Relaxed crystal structures

Na5Ca2 (I4/mmm), relaxed in r2SCAN:
{"group": "I4/mmm", "cell": {"a": 3.864, "c": 36.821}, "sites": [["Na", "2a", 0, 0, 0], ["Na", "4e", 0, 0, 0.1371], ["Na", "4e", 0, 0, 0.4311], ["Ca", "4e", 0, 0, 0.2885]]}

Na5Ca2 (R-3m), relaxed in r2SCAN:
{"group": "R-3m", "cell": {"a": 3.864, "c": 65.225}, "sites": [["Na", "3a", 0, 0, 0], ["Na", "6c", 0, 0, 0.2871], ["Na", "6c", 0, 0, 0.4264], ["Ca", "6c", 0, 0, 0.142]]}

Na5Ca2 (R-3m), relaxed in PBEsol:
{"group": "R-3m", "cell": {"a": 3.793, "c": 64.406}, "sites": [["Na", "3a", 0, 0, 0], ["Na", "6c", 0, 0, 0.2869], ["Na", "6c", 0, 0, 0.427], ["Ca", "6c", 0, 0, 0.1424]]}
